Relaxed structures from a DFT study of the etch step (*Si)2GeF2 + HF(g) → (*Si)GeF3 + *SiH (HF breaking the Ge-Si back bond; once the site has reacted with 1 F2) on Si0.5Ge0.5(100)-(2×1), with one F on each dimer atom

They can include metastable forms and reference structures, such as a clean host or a free molecule. Learned potentials proposed many of the starting structures, and made any amorphous part.

A slab (F11Ge28H17Si28), relaxed in r2SCAN+rVV10 with the first 32 atoms held:
84
Lattice="11.0667 0 0 0 11.0667 0 0 0 25" pbc="T T F"
H 3.598 0.842 6.015
H 9.121 0.841 6.005
H 4.704 1.916 6.021
H 10.257 1.954 6.036
H 0.807 3.582 6.037
H 6.372 3.599 6.016
H 1.93 4.685 6.029
H 7.483 4.721 6.046
H 9.133 6.326 6.044
H 3.584 6.371 6
H 4.724 7.489 6.036
H 10.237 7.505 6.044
H 0.831 9.102 6.049
H 6.342 9.119 6.042
H 1.928 10.234 6.016
H 7.467 10.225 6.018
Ge 2.767 0 6.959
Ge 8.3 0 6.959
Si 0 2.767 6.959
Ge 5.533 2.767 6.959
Ge 2.767 5.533 6.959
Si 8.3 5.533 6.959
Si 0 8.3 6.959
Si 5.533 8.3 6.959
Si 1.383 1.383 8.343
Ge 6.917 1.383 8.343
Si 4.15 4.15 8.343
Ge 9.683 4.15 8.343
Si 1.383 6.917 8.343
Si 6.917 6.917 8.343
Ge 4.15 9.683 8.343
Ge 9.683 9.683 8.343
Si 2.731 2.804 9.672
Si 0.05 5.515 9.706
Ge 5.552 5.522 9.721
Ge 2.74 8.285 9.739
Si 8.256 8.305 9.687
Si 5.546 11.049 9.723
Ge 0.005 0.026 9.754
Ge 8.318 2.763 9.786
Ge 4.121 1.396 11.004
Ge 9.657 6.903 10.995
Si 1.378 4.128 11.121
Si 6.947 4.183 11.112
Si 1.384 9.688 11.09
Si 9.707 1.392 11.168
Ge 4.167 6.919 11.171
Ge 6.904 9.655 11.167
Ge 5.539 2.787 12.412
Si 8.306 5.579 12.432
Ge 11.031 8.295 12.42
Si 2.764 11.057 12.377
Si 0.027 2.737 12.505
Ge 8.34 0.02 12.587
Ge 2.765 5.501 12.572
Si 5.514 8.281 12.611
Si 1.427 1.318 13.806
Ge 9.662 4.162 13.815
Si 4.11 9.76 13.827
Ge 6.827 1.383 13.945
Si 6.902 6.819 13.886
Ge 1.332 6.949 13.921
Si 9.791 9.694 13.897
Ge 4.207 4.114 13.982
Ge 2.234 8.914 15.042
Si 5 0.419 15.13
Ge 3.272 2.159 15.093
Ge 7.781 3.289 15.107
Ge 8.159 8.447 15.129
Si 0.491 10.656 15.093
Si 6.051 5.042 15.186
Si 0.031 5.44 15.194
F 6.993 9.759 15.327
F 1.044 4.439 15.901
F 5.049 7.843 16.044
F 10.269 6.178 16.324
F 0.129 0.001 16.587
H 4.28 8.048 16.557
F 5.205 0.096 16.673
F 8.308 2.917 16.726
F 5.754 5.316 16.722
F 2.74 8.519 16.713
F 2.828 2.445 16.752
F 8.488 8.105 16.779

A slab (F11Ge28H17Si28), relaxed in r2SCAN+rVV10 with the first 32 atoms held:
84
Lattice="11.0667 0 0 0 11.0667 0 0 0 25" pbc="T T F"
H 3.598 0.842 6.015
H 9.121 0.841 6.005
H 4.704 1.916 6.021
H 10.257 1.954 6.036
H 0.807 3.582 6.037
H 6.372 3.599 6.016
H 1.93 4.685 6.029
H 7.483 4.721 6.046
H 9.133 6.326 6.044
H 3.584 6.371 6
H 4.724 7.489 6.036
H 10.237 7.505 6.044
H 0.831 9.102 6.049
H 6.342 9.119 6.042
H 1.928 10.234 6.016
H 7.467 10.225 6.018
Ge 2.767 0 6.959
Ge 8.3 0 6.959
Si 0 2.767 6.959
Ge 5.533 2.767 6.959
Ge 2.767 5.533 6.959
Si 8.3 5.533 6.959
Si 0 8.3 6.959
Si 5.533 8.3 6.959
Si 1.383 1.383 8.343
Ge 6.917 1.383 8.343
Si 4.15 4.15 8.343
Ge 9.683 4.15 8.343
Si 1.383 6.917 8.343
Si 6.917 6.917 8.343
Ge 4.15 9.683 8.343
Ge 9.683 9.683 8.343
Si 2.729 2.802 9.671
Si 0.051 5.515 9.707
Ge 5.551 5.525 9.716
Ge 2.733 8.29 9.742
Si 8.259 8.305 9.687
Si 5.549 11.05 9.723
Ge 0.008 0.024 9.758
Ge 8.323 2.755 9.783
Ge 4.111 1.385 11.001
Ge 9.667 6.911 10.998
Si 1.374 4.123 11.12
Si 6.944 4.175 11.095
Si 1.373 9.683 11.107
Si 9.712 1.39 11.175
Ge 4.168 6.925 11.165
Ge 6.919 9.668 11.168
Ge 5.531 2.785 12.393
Si 8.317 5.558 12.404
Si 2.763 11.049 12.389
Si 0.032 2.728 12.518
Ge 11.008 8.308 12.455
Ge 8.355 0.024 12.609
Ge 2.758 5.505 12.556
Si 5.521 8.294 12.594
Si 1.43 1.307 13.824
Ge 9.677 4.173 13.822
Si 6.929 6.824 13.83
Si 4.13 9.769 13.834
Ge 6.83 1.403 13.931
Ge 1.353 6.963 13.913
Ge 4.198 4.116 13.958
Si 9.795 9.721 13.965
Si 5.02 0.438 15.132
Ge 3.281 2.166 15.092
Ge 7.753 3.33 15.071
Si 6.027 5.093 15.139
Ge 8.141 8.44 15.135
Ge 2.292 8.884 15.082
Si 0.55 10.631 15.14
Si 0.035 5.479 15.19
F 6.797 9.581 15.288
F 1.005 4.479 15.954
F 8.689 0.43 16.194
F 10.237 6.251 16.271
F 5.699 5.523 16.635
F 5.264 0.161 16.677
H 8.591 1.243 16.663
F 2.858 2.491 16.749
F 8.244 2.876 16.727
F 2.748 8.46 16.71
F 0.32 11.039 16.659
F 8.39 8.079 16.794

A slab (F11Ge28H17Si28), relaxed in r2SCAN+rVV10 with the first 32 atoms held:
84
Lattice="11.0667 0 0 0 11.0667 0 0 0 25" pbc="T T F"
H 3.598 0.842 6.015
H 9.121 0.841 6.005
H 4.704 1.916 6.021
H 10.257 1.954 6.036
H 0.807 3.582 6.037
H 6.372 3.599 6.016
H 1.93 4.685 6.029
H 7.483 4.721 6.046
H 9.133 6.326 6.044
H 3.584 6.371 6
H 4.724 7.489 6.036
H 10.237 7.505 6.044
H 0.831 9.102 6.049
H 6.342 9.119 6.042
H 1.928 10.234 6.016
H 7.467 10.225 6.018
Ge 2.767 0 6.959
Ge 8.3 0 6.959
Si 0 2.767 6.959
Ge 5.533 2.767 6.959
Ge 2.767 5.533 6.959
Si 8.3 5.533 6.959
Si 0 8.3 6.959
Si 5.533 8.3 6.959
Si 1.383 1.383 8.343
Ge 6.917 1.383 8.343
Si 4.15 4.15 8.343
Ge 9.683 4.15 8.343
Si 1.383 6.917 8.343
Si 6.917 6.917 8.343
Ge 4.15 9.683 8.343
Ge 9.683 9.683 8.343
Si 2.728 2.802 9.672
Si 0.051 5.515 9.707
Ge 5.55 5.525 9.717
Ge 2.732 8.289 9.741
Si 8.258 8.305 9.686
Si 5.548 11.051 9.723
Ge 0.009 0.025 9.759
Ge 8.323 2.755 9.783
Ge 4.11 1.385 11.002
Ge 9.666 6.911 10.996
Si 1.373 4.124 11.122
Si 6.943 4.172 11.096
Si 1.374 9.681 11.107
Si 9.712 1.392 11.174
Ge 4.164 6.923 11.165
Ge 6.918 9.668 11.166
Ge 5.528 2.785 12.396
Si 8.316 5.558 12.402
Si 2.764 11.047 12.389
Si 0.029 2.731 12.521
Ge 11.007 8.308 12.453
Ge 8.355 0.025 12.606
Ge 2.754 5.506 12.561
Si 5.519 8.294 12.59
Si 1.43 1.304 13.822
Ge 9.67 4.178 13.827
Si 6.924 6.823 13.823
Si 4.13 9.765 13.836
Ge 6.828 1.399 13.931
Ge 1.343 6.962 13.917
Ge 4.194 4.114 13.963
Si 9.795 9.723 13.96
Si 5.018 0.435 15.133
Ge 3.278 2.16 15.093
Ge 7.748 3.329 15.073
Si 6.024 5.094 15.14
Ge 8.149 8.43 15.122
Ge 2.289 8.881 15.082
Si 0.548 10.63 15.14
Si 0.068 5.441 15.198
F 6.814 9.562 15.349
F 1.086 4.398 15.837
F 8.729 0.443 16.167
F 10.347 6.132 16.382
H 8.622 1.26 16.629
F 5.696 5.532 16.634
F 5.263 0.16 16.678
F 8.252 2.869 16.726
F 2.749 8.454 16.708
F 0.328 11.036 16.66
F 2.861 2.463 16.756
F 8.471 8.007 16.756

A slab (F11Ge28H17Si28), relaxed in r2SCAN+rVV10 with the first 32 atoms held:
84
Lattice="11.0667 0 0 0 11.0667 0 0 0 25" pbc="T T F"
H 3.598 0.842 6.015
H 9.121 0.841 6.005
H 4.704 1.916 6.021
H 10.257 1.954 6.036
H 0.807 3.582 6.037
H 6.372 3.599 6.016
H 1.93 4.685 6.029
H 7.483 4.721 6.046
H 9.133 6.326 6.044
H 3.584 6.371 6
H 4.724 7.489 6.036
H 10.237 7.505 6.044
H 0.831 9.102 6.049
H 6.342 9.119 6.042
H 1.928 10.234 6.016
H 7.467 10.225 6.018
Ge 2.767 0 6.959
Ge 8.3 0 6.959
Si 0 2.767 6.959
Ge 5.533 2.767 6.959
Ge 2.767 5.533 6.959
Si 8.3 5.533 6.959
Si 0 8.3 6.959
Si 5.533 8.3 6.959
Si 1.383 1.383 8.343
Ge 6.917 1.383 8.343
Si 4.15 4.15 8.343
Ge 9.683 4.15 8.343
Si 1.383 6.917 8.343
Si 6.917 6.917 8.343
Ge 4.15 9.683 8.343
Ge 9.683 9.683 8.343
Si 2.731 2.804 9.674
Si 0.054 5.518 9.701
Ge 5.543 5.527 9.719
Si 8.26 8.307 9.686
Si 5.549 11.053 9.718
Ge 0.008 0.021 9.765
Ge 8.326 2.746 9.766
Ge 2.728 8.291 9.761
Ge 4.11 1.377 11.001
Ge 9.643 6.882 10.989
Si 1.384 4.143 11.118
Si 6.925 4.132 11.064
Si 1.343 9.67 11.14
Si 9.726 1.414 11.169
Ge 4.185 6.941 11.189
Ge 6.924 9.681 11.16
Ge 5.53 2.768 12.408
Si 8.287 5.499 12.353
Si 2.766 11.042 12.389
Si 0.042 2.761 12.516
Ge 10.976 8.243 12.487
Ge 8.342 0.067 12.587
Ge 2.762 5.52 12.572
Si 5.561 8.314 12.613
Si 1.488 1.375 13.799
Ge 9.66 4.18 13.814
Si 6.977 6.812 13.783
Si 4.145 9.776 13.839
Si 9.834 9.803 13.91
Ge 6.842 1.421 13.978
Ge 4.238 4.155 13.96
Ge 1.35 6.951 13.963
H 8.072 7.466 14.552
Si 5.011 0.451 15.147
Ge 3.313 2.22 15.094
Ge 7.782 3.341 15.139
Si 6.075 5.121 15.13
Ge 2.294 8.909 15.078
Si 0.598 10.707 15.067
Si 11.005 5.532 15.221
F 6.73 9.285 15.477
Ge 8.426 9.552 15.824
F 0.833 4.566 16.104
F 10.077 6.39 16.181
F 8.322 0.123 16.375
F 5.715 5.578 16.611
F 0.197 11.054 16.571
F 5.243 0.132 16.685
F 2.821 2.525 16.734
F 2.715 8.528 16.724
F 8.295 3.057 16.774
F 8.701 8.604 17.21

A slab (F11Ge28H17Si28), relaxed in r2SCAN+rVV10 with the first 32 atoms held:
84
Lattice="11.0667 0 0 0 11.0667 0 0 0 25" pbc="T T F"
H 3.598 0.842 6.015
H 9.121 0.841 6.005
H 4.704 1.916 6.021
H 10.257 1.954 6.036
H 0.807 3.582 6.037
H 6.372 3.599 6.016
H 1.93 4.685 6.029
H 7.483 4.721 6.046
H 9.133 6.326 6.044
H 3.584 6.371 6
H 4.724 7.489 6.036
H 10.237 7.505 6.044
H 0.831 9.102 6.049
H 6.342 9.119 6.042
H 1.928 10.234 6.016
H 7.467 10.225 6.018
Ge 2.767 0 6.959
Ge 8.3 0 6.959
Si 0 2.767 6.959
Ge 5.533 2.767 6.959
Ge 2.767 5.533 6.959
Si 8.3 5.533 6.959
Si 0 8.3 6.959
Si 5.533 8.3 6.959
Si 1.383 1.383 8.343
Ge 6.917 1.383 8.343
Si 4.15 4.15 8.343
Ge 9.683 4.15 8.343
Si 1.383 6.917 8.343
Si 6.917 6.917 8.343
Ge 4.15 9.683 8.343
Ge 9.683 9.683 8.343
Si 2.729 2.802 9.674
Si 0.046 5.512 9.7
Ge 5.554 5.523 9.726
Ge 2.746 8.284 9.722
Si 8.256 8.302 9.687
Si 5.545 11.048 9.718
Ge 0.004 0.034 9.757
Ge 8.317 2.767 9.805
Ge 4.129 1.395 11.002
Ge 9.685 6.925 10.992
Si 1.358 4.118 11.115
Si 6.96 4.216 11.143
Si 1.422 9.705 11.062
Si 9.688 1.371 11.195
Ge 4.141 6.905 11.164
Ge 6.893 9.649 11.16
Ge 5.546 2.782 12.408
Ge 0.022 8.322 12.374
Si 2.783 11.055 12.387
Si 0.012 2.731 12.516
Si 8.365 5.611 12.463
Ge 2.728 5.491 12.567
Si 5.471 8.292 12.588
Ge 8.323 11.039 12.615
Si 1.395 1.281 13.798
Si 6.816 6.783 13.835
Ge 6.82 1.37 13.948
Ge 9.674 4.162 13.859
Ge 1.33 6.965 13.914
Si 9.811 9.643 13.863
Si 4.097 9.751 13.871
Ge 4.131 4.053 13.95
H 9.184 8.566 14.673
Si 4.989 0.431 15.149
Ge 3.217 2.123 15.095
Ge 7.754 3.286 15.101
Si 5.967 4.984 15.101
Ge 2.238 8.888 15.111
Si 0.478 10.614 15.08
Si 11.015 5.559 15.221
F 7.314 9.869 15.513
Ge 7.037 8.162 15.778
F 0.885 4.656 16.127
F 10.058 6.408 16.161
F 5.363 8.257 16.223
F 5.72 5.449 16.608
F 0.095 11.062 16.56
F 5.248 0.136 16.687
F 2.769 2.483 16.736
F 8.229 2.968 16.745
F 2.575 8.488 16.766
F 7.894 7.842 17.212

A slab (F11Ge28H17Si28), relaxed in r2SCAN+rVV10 with the first 32 atoms held:
84
Lattice="11.0667 0 0 0 11.0667 0 0 0 25" pbc="T T F"
H 3.598 0.842 6.015
H 9.121 0.841 6.006
H 4.704 1.916 6.021
H 10.257 1.954 6.036
H 0.807 3.582 6.037
H 6.372 3.599 6.017
H 1.93 4.685 6.029
H 7.483 4.721 6.046
H 9.133 6.326 6.044
H 3.584 6.371 6
H 4.724 7.488 6.036
H 10.237 7.505 6.044
H 0.831 9.102 6.049
H 6.342 9.119 6.042
H 1.928 10.234 6.017
H 7.467 10.225 6.018
Ge 2.767 0 6.959
Ge 8.3 0 6.959
Si 0 2.767 6.959
Ge 5.533 2.767 6.959
Ge 2.767 5.533 6.959
Si 8.3 5.533 6.959
Si 0 8.3 6.959
Si 5.533 8.3 6.959
Si 1.383 1.383 8.343
Ge 6.917 1.383 8.343
Si 4.15 4.15 8.343
Ge 9.683 4.15 8.343
Si 1.383 6.917 8.343
Si 6.917 6.917 8.343
Ge 4.15 9.683 8.343
Ge 9.683 9.683 8.343
Si 2.73 2.804 9.674
Si 0.054 5.519 9.701
Ge 5.543 5.527 9.719
Si 8.26 8.307 9.687
Si 5.549 11.053 9.718
Ge 0.008 0.021 9.765
Ge 8.326 2.745 9.766
Ge 2.728 8.291 9.761
Ge 4.11 1.377 11.001
Ge 9.643 6.882 10.99
Si 1.384 4.143 11.117
Si 6.924 4.131 11.063
Si 1.343 9.669 11.141
Si 9.726 1.414 11.169
Ge 4.184 6.941 11.189
Ge 6.923 9.681 11.16
Ge 5.53 2.767 12.407
Si 8.287 5.498 12.352
Si 2.767 11.042 12.389
Si 0.042 2.761 12.515
Ge 10.976 8.242 12.488
Ge 8.342 0.067 12.587
Ge 2.762 5.52 12.571
Si 5.561 8.314 12.613
Si 1.489 1.376 13.798
Ge 9.661 4.18 13.813
Si 6.978 6.814 13.782
Si 4.146 9.776 13.841
Si 9.834 9.803 13.91
Ge 6.843 1.422 13.978
Ge 4.24 4.156 13.957
Ge 1.351 6.95 13.963
H 8.074 7.471 14.544
Si 5.011 0.453 15.147
Ge 3.314 2.223 15.093
Ge 7.783 3.342 15.138
Si 6.077 5.123 15.129
Ge 2.294 8.91 15.078
Si 0.598 10.708 15.066
Si 10.997 5.54 15.22
F 6.735 9.278 15.494
Ge 8.431 9.56 15.828
F 0.815 4.582 16.121
F 10.059 6.409 16.161
F 8.318 0.137 16.361
F 5.716 5.577 16.611
F 0.195 11.054 16.57
F 5.245 0.135 16.685
F 2.82 2.531 16.732
F 2.712 8.529 16.725
F 8.295 3.059 16.773
F 8.722 8.634 17.225
